Relaxed structures from a DFT study of the etch step HF(g) → F (on 1 Ga) + H (on 1 O) (HF splitting its H-F bond, starting over Ga and O) on bare β-Ga2O3(010)

They can include metastable forms, forms that only their symmetry keeps from distorting, and reference structures, such as a clean host or a free molecule. Many lattices were held, and may come from another functional. Learned potentials proposed many of the starting structures, and made any amorphous part.

A slab (48 Ga and 72 O atoms), relaxed in r2SCAN+rVV10 with the first 40 atoms held:
120
Lattice="11.595 0 0 -2.9132 11.8541 0 0 0 22.5" pbc="T T F"
O 1.456 0.069 6.014
O 7.253 0.069 6.014
O 1.499 3.641 6.036
O 7.296 3.641 6.036
O 4.134 3.983 6
O 9.931 3.983 6
O -1.263 7.878 6
O 4.535 7.878 6
O 1.372 8.219 6.035
O 7.17 8.219 6.035
O 1.416 11.791 6.014
O 7.213 11.791 6.014
Ga 1.415 1.8 6.404
Ga 7.213 1.8 6.404
Ga -0.049 4.481 6.366
Ga 5.748 4.481 6.366
Ga 2.92 7.38 6.366
Ga 8.718 7.38 6.366
Ga 1.456 10.06 6.404
Ga 7.253 10.06 6.404
Ga 4.34 0.983 7.488
Ga 10.137 0.983 7.488
Ga 3.006 4.064 7.471
Ga 8.803 4.064 7.471
Ga -0.135 7.796 7.471
Ga 5.663 7.796 7.471
Ga -1.469 10.877 7.488
Ga 4.329 10.877 7.488
O 0.099 5.854 7.574
O 5.896 5.854 7.574
O 2.772 6.006 7.574
O 8.57 6.006 7.574
O 0.068 2.008 7.723
O 5.866 2.008 7.723
O 2.818 2.07 7.684
O 8.616 2.07 7.684
O 0.053 9.79 7.684
O 5.85 9.79 7.684
O 2.803 9.852 7.723
O 8.6 9.852 7.723
O 1.494 0.002 9.096
O 4.292 0.006 9.096
O 7.292 0.001 9.096
O 10.089 0.006 9.097
O 1.562 3.881 9.133
O 7.361 3.881 9.133
O 4.183 4.065 9.068
O 9.981 4.066 9.068
O -1.313 7.795 9.067
O 4.486 7.795 9.068
O 1.308 7.98 9.132
O 7.106 7.98 9.132
Ga 0.004 4.925 9.202
Ga 5.802 4.922 9.202
Ga 2.866 6.939 9.203
Ga 8.663 6.938 9.202
Ga 1.322 1.91 9.251
Ga 7.122 1.909 9.251
Ga 1.544 9.953 9.25
Ga 7.343 9.953 9.252
Ga 4.321 1.01 10.618
Ga 10.118 1.009 10.619
Ga 3 4.024 10.568
Ga 8.798 4.024 10.568
Ga -0.13 7.84 10.567
Ga 5.669 7.837 10.569
Ga 4.349 10.849 10.615
Ga -1.449 10.853 10.617
O 2.762 2.052 10.685
O 8.56 2.051 10.686
O 0.037 5.93 10.724
O 2.839 5.933 10.724
O 5.834 5.927 10.723
O 8.637 5.934 10.724
O 0.109 9.81 10.684
O 5.908 9.809 10.685
O 0.141 1.869 10.752
O 5.939 1.869 10.751
O 2.73 9.991 10.75
O 8.528 9.993 10.752
O 1.513 3.866 12.128
O 4.26 3.913 12.096
O 7.311 3.864 12.127
O 10.058 3.914 12.096
O -1.385 7.948 12.097
O 4.413 7.945 12.097
O 1.364 7.997 12.129
O 7.16 7.997 12.128
O 4.231 0.079 12.244
O 10.028 0.079 12.246
O -1.354 11.784 12.244
O 4.444 11.782 12.241
Ga 1.32 1.871 12.346
Ga 7.12 1.869 12.344
Ga 5.784 4.947 12.329
Ga -0.014 4.95 12.329
Ga 2.889 6.912 12.331
Ga 8.686 6.914 12.329
Ga 1.559 9.991 12.347
Ga 7.354 9.991 12.348
Ga 2.911 4.136 13.419
Ga 8.708 4.138 13.418
Ga -0.035 7.725 13.419
Ga 5.762 7.722 13.419
Ga 4.379 1.461 13.452
Ga 10.176 1.462 13.454
Ga -1.499 10.404 13.453
Ga 4.3 10.405 13.454
O 0.199 1.957 13.829
O 5.997 1.956 13.826
O 2.824 2.294 13.794
O 8.62 2.295 13.793
O 2.878 5.871 13.816
O 8.675 5.873 13.814
O 0.002 5.99 13.815
O 5.8 5.987 13.815
O 0.056 9.568 13.793
O 5.853 9.567 13.793
O 2.683 9.906 13.828
O 8.48 9.904 13.828

A slab (1 F, 48 Ga, 1 H and 72 O atoms), relaxed in r2SCAN+rVV10 with the first 40 atoms held:
122
Lattice="11.595 0 0 -2.9132 11.8541 0 0 0 22.5" pbc="T T F"
O 1.456 0.069 6.014
O 7.253 0.069 6.014
O 1.499 3.641 6.036
O 7.296 3.641 6.036
O 4.134 3.983 6
O 9.931 3.983 6
O -1.263 7.878 6
O 4.535 7.878 6
O 1.372 8.219 6.035
O 7.17 8.219 6.035
O 1.416 11.791 6.014
O 7.213 11.791 6.014
Ga 1.415 1.8 6.404
Ga 7.213 1.8 6.404
Ga -0.049 4.481 6.366
Ga 5.748 4.481 6.366
Ga 2.92 7.38 6.366
Ga 8.718 7.38 6.366
Ga 1.456 10.06 6.404
Ga 7.253 10.06 6.404
Ga 4.34 0.983 7.488
Ga 10.137 0.983 7.488
Ga 3.006 4.064 7.471
Ga 8.803 4.064 7.471
Ga -0.135 7.796 7.471
Ga 5.663 7.796 7.471
Ga -1.469 10.877 7.488
Ga 4.329 10.877 7.488
O 0.099 5.854 7.574
O 5.896 5.854 7.574
O 2.772 6.006 7.574
O 8.57 6.006 7.574
O 0.068 2.008 7.723
O 5.866 2.008 7.723
O 2.818 2.07 7.684
O 8.616 2.07 7.684
O 0.053 9.79 7.684
O 5.85 9.79 7.684
O 2.803 9.852 7.723
O 8.6 9.852 7.723
O 4.293 0.018 9.101
O 7.288 0.008 9.095
O 10.084 0.003 9.078
O 1.579 3.878 9.122
O 7.358 3.875 9.135
O 4.194 4.067 9.059
O 9.979 4.056 9.084
O -1.304 7.771 9.065
O 4.496 7.804 9.068
O 1.312 7.978 9.13
O 7.125 7.975 9.139
O -1.424 11.842 9.122
Ga 1.341 1.895 9.23
Ga 7.122 1.906 9.25
Ga 0.011 4.905 9.199
Ga 5.807 4.931 9.198
Ga 8.675 6.914 9.218
Ga 2.877 6.953 9.198
Ga 7.344 9.949 9.252
Ga 1.537 9.96 9.261
Ga 4.339 1.002 10.634
Ga 10.151 0.995 10.586
Ga 8.778 3.996 10.572
Ga 3.015 4.055 10.551
Ga -0.11 7.821 10.564
Ga 5.682 7.869 10.572
Ga 4.341 10.863 10.623
O 0.147 1.926 10.738
O 2.785 2.069 10.677
O 8.587 2.058 10.691
O 0.018 5.884 10.732
O 5.846 5.949 10.705
O 8.659 5.892 10.749
O 2.836 5.952 10.722
O 0.112 9.808 10.672
O 5.901 9.838 10.672
Ga -1.442 10.841 10.682
O 5.948 1.877 10.76
O 2.718 10.02 10.766
O 8.504 10.043 10.751
O -1.375 7.903 12.024
O 1.518 3.878 12.133
O 4.27 3.95 12.07
O 7.305 3.877 12.126
O 1.352 7.994 12.12
O 4.415 7.958 12.1
O 7.147 8.015 12.091
Ga 1.445 1.888 12.232
O 4.471 11.819 12.245
O 4.222 0.084 12.259
O 10.097 0.205 12.277
O 10.11 3.751 12.265
Ga 5.779 4.992 12.308
Ga 2.882 6.938 12.334
Ga 8.677 6.964 12.319
O -1.376 11.842 12.251
Ga 7.067 1.881 12.377
Ga -0.011 4.964 12.36
Ga 1.519 9.986 12.378
Ga 7.428 10.039 12.385
Ga 10.128 1.796 13.22
Ga 2.943 4.163 13.405
Ga -0.095 7.785 13.405
Ga 5.779 7.76 13.41
Ga 4.347 1.399 13.529
Ga 8.623 4.196 13.478
Ga 4.32 10.434 13.454
O 0.044 9.609 13.728
O 8.61 9.779 13.737
O 0.232 2.027 13.825
O 2.822 2.323 13.761
O 2.889 5.888 13.816
O 8.687 5.927 13.809
O -0.013 6.039 13.812
O 5.827 6.017 13.802
O 5.887 9.607 13.773
O 2.705 9.929 13.822
Ga -1.464 10.687 13.763
O 5.953 1.97 13.857
O 8.562 2.369 13.894
H 0.626 1.369 14.46
F 1.559 0.115 15.047

A slab (1 F, 48 Ga, 1 H and 72 O atoms), relaxed in r2SCAN+rVV10 with the first 40 atoms held:
122
Lattice="11.595 0 0 -2.9132 11.8541 0 0 0 22.5" pbc="T T F"
O 1.456 0.069 6.014
O 7.253 0.069 6.014
O 1.499 3.641 6.036
O 7.296 3.641 6.036
O 4.134 3.983 6
O 9.931 3.983 6
O -1.263 7.878 6
O 4.535 7.878 6
O 1.372 8.219 6.035
O 7.17 8.219 6.035
O 1.416 11.791 6.014
O 7.213 11.791 6.014
Ga 1.415 1.8 6.404
Ga 7.213 1.8 6.404
Ga -0.049 4.481 6.366
Ga 5.748 4.481 6.366
Ga 2.92 7.38 6.366
Ga 8.718 7.38 6.366
Ga 1.456 10.06 6.404
Ga 7.253 10.06 6.404
Ga 4.34 0.983 7.488
Ga 10.137 0.983 7.488
Ga 3.006 4.064 7.471
Ga 8.803 4.064 7.471
Ga -0.135 7.796 7.471
Ga 5.663 7.796 7.471
Ga -1.469 10.877 7.488
Ga 4.329 10.877 7.488
O 0.099 5.854 7.574
O 5.896 5.854 7.574
O 2.772 6.006 7.574
O 8.57 6.006 7.574
O 0.068 2.008 7.723
O 5.866 2.008 7.723
O 2.818 2.07 7.684
O 8.616 2.07 7.684
O 0.053 9.79 7.684
O 5.85 9.79 7.684
O 2.803 9.852 7.723
O 8.6 9.852 7.723
O 1.498 0.002 9.102
O 4.29 0.035 9.122
O 7.276 0.021 9.08
O 10.094 -0.001 9.099
O 1.592 3.892 9.139
O 4.2 4.089 9.096
O 9.984 4.078 9.059
O -1.324 7.758 9.058
O 4.481 7.769 9.061
O 1.293 7.962 9.104
Ga 1.34 1.914 9.209
O 7.356 3.894 9.161
Ga 0.021 4.904 9.194
Ga 5.813 4.964 9.231
Ga 2.851 6.936 9.195
Ga 8.656 6.903 9.218
O 7.119 7.966 9.154
Ga 1.535 9.966 9.224
Ga 7.102 1.924 9.268
Ga 7.36 9.947 9.28
Ga -0.139 7.79 10.537
Ga 10.078 0.987 10.627
O 0.064 1.959 10.65
Ga 8.84 3.99 10.574
Ga 3.043 4.053 10.617
Ga 5.647 7.887 10.556
O 0.112 9.757 10.626
O 5.896 9.787 10.6
Ga -1.406 10.843 10.636
Ga 4.356 10.816 10.558
Ga 4.301 1.049 10.672
O 2.742 2.102 10.7
O 8.555 2.062 10.682
O 0.084 5.886 10.729
O 8.608 5.89 10.747
O 2.879 5.965 10.742
O 2.768 9.897 10.693
O 5.917 1.905 10.766
O 5.843 5.979 10.776
O 8.569 9.999 10.773
O -1.364 7.865 12.045
O 1.591 0.049 12.144
Ga 1.224 1.917 12.139
O 10.091 3.903 12.12
O 1.402 7.991 12.112
O 1.301 11.801 12.125
O 4.234 3.986 12.18
O 4.45 8.1 12.166
Ga 1.502 9.916 12.194
O 4.493 11.769 12.162
O 10.093 0.066 12.267
O 7.269 3.792 12.251
O 1.575 3.858 12.262
Ga 2.955 6.978 12.314
O 7.308 8.112 12.287
Ga 6.99 1.834 12.399
Ga 0.016 4.964 12.369
Ga 5.801 4.963 12.378
Ga 8.717 6.859 12.359
Ga 7.72 10.041 12.516
Ga -0.056 7.775 13.396
Ga 4.41 10.416 13.402
Ga 10.267 1.428 13.508
Ga 8.737 4.07 13.457
Ga 2.973 4.314 13.547
Ga 5.845 7.795 13.461
O 0.125 9.6 13.646
O 0.346 1.892 13.786
O 8.688 5.811 13.835
O 0.021 6.04 13.824
O 5.818 6.055 13.821
O 2.666 10.379 13.842
Ga -1.153 10.95 13.757
Ga 4.769 0.306 13.866
O 5.898 1.67 13.874
O 8.702 2.242 13.867
O 2.904 6.063 13.851
O 5.913 9.611 13.937
O 8.807 10.241 13.973
O 3.037 0.241 14.699
F 2.985 2.945 14.687
H 2.749 1.163 14.87

A slab (1 F, 48 Ga, 1 H and 72 O atoms), relaxed in r2SCAN+rVV10 with the first 40 atoms held:
122
Lattice="11.595 0 0 -2.9132 11.8541 0 0 0 22.5" pbc="T T F"
O 1.456 0.069 6.014
O 7.253 0.069 6.014
O 1.499 3.641 6.036
O 7.296 3.641 6.036
O 4.134 3.983 6
O 9.931 3.983 6
O -1.263 7.878 6
O 4.535 7.878 6
O 1.372 8.219 6.035
O 7.17 8.219 6.035
O 1.416 11.791 6.014
O 7.213 11.791 6.014
Ga 1.415 1.8 6.404
Ga 7.213 1.8 6.404
Ga -0.049 4.481 6.366
Ga 5.748 4.481 6.366
Ga 2.92 7.38 6.366
Ga 8.718 7.38 6.366
Ga 1.456 10.06 6.404
Ga 7.253 10.06 6.404
Ga 4.34 0.983 7.488
Ga 10.137 0.983 7.488
Ga 3.006 4.064 7.471
Ga 8.803 4.064 7.471
Ga -0.135 7.796 7.471
Ga 5.663 7.796 7.471
Ga -1.469 10.877 7.488
Ga 4.329 10.877 7.488
O 0.099 5.854 7.574
O 5.896 5.854 7.574
O 2.772 6.006 7.574
O 8.57 6.006 7.574
O 0.068 2.008 7.723
O 5.866 2.008 7.723
O 2.818 2.07 7.684
O 8.616 2.07 7.684
O 0.053 9.79 7.684
O 5.85 9.79 7.684
O 2.803 9.852 7.723
O 8.6 9.852 7.723
O 4.296 0.018 9.119
O 7.282 0.02 9.067
O 1.571 3.885 9.118
O 4.189 4.098 9.068
O 9.974 4.067 9.055
O -1.328 7.785 9.051
O 4.49 7.789 9.073
O 1.292 7.979 9.115
O -1.417 11.836 9.118
O 7.187 11.848 9.097
O 7.328 3.883 9.166
Ga 0.005 4.902 9.189
Ga 5.795 4.969 9.227
Ga 8.661 6.913 9.206
Ga 2.859 6.955 9.19
O 7.125 7.983 9.151
Ga 1.527 9.965 9.227
Ga 1.333 1.894 9.256
Ga 7.111 1.915 9.281
Ga 7.356 9.957 9.277
Ga -0.143 7.805 10.529
Ga 10.123 0.984 10.629
O 8.585 2.029 10.64
Ga 2.99 4.041 10.555
Ga 8.802 3.961 10.557
Ga 5.687 7.895 10.557
O 5.857 9.797 10.629
Ga 4.321 10.866 10.559
Ga 4.295 1.017 10.671
O 2.765 2.076 10.657
O 0.036 5.907 10.708
O 8.597 5.876 10.709
O 2.886 5.981 10.727
O 0.095 9.785 10.674
O 2.729 9.94 10.731
Ga -1.442 10.876 10.683
O 5.954 1.787 10.808
O 0.133 1.874 10.75
O 5.829 6.001 10.763
O 8.544 10.001 10.789
O 4.248 3.979 12.044
O -1.38 7.871 12.035
O 1.5 3.911 12.089
O 10.017 3.904 12.103
O 1.399 7.975 12.118
O 4.207 -0.001 12.235
O 7.226 3.769 12.179
O 7.271 8.042 12.187
Ga 1.444 9.956 12.224
O 1.566 0.002 12.261
O 10.019 0.009 12.261
Ga -0.044 4.937 12.326
Ga 5.782 4.938 12.328
Ga 8.721 6.831 12.31
Ga 2.933 6.926 12.333
O 4.433 8.128 12.273
O 4.392 11.649 12.256
Ga 1.289 1.929 12.364
Ga 6.912 1.763 12.511
Ga 7.656 9.998 12.516
Ga 4.474 10.064 13.177
Ga 8.649 4.061 13.409
Ga 2.932 4.152 13.383
Ga -0.07 7.704 13.367
Ga 10.104 1.4 13.461
Ga 5.943 7.69 13.49
Ga 4.116 1.128 13.733
O 2.756 2.352 13.707
O 0.146 9.505 13.721
O 0.096 2.011 13.806
O 8.519 2.208 13.786
O 8.626 5.807 13.803
O 2.896 5.891 13.813
O -0.023 5.982 13.808
O 5.783 5.966 13.823
O 2.744 10.009 13.786
Ga -1.211 10.766 13.771
O 5.754 1.77 13.934
O 6.009 9.508 13.943
O 8.768 10.054 13.97
H 2.446 9.455 14.517
F 0.019 11.85 14.795
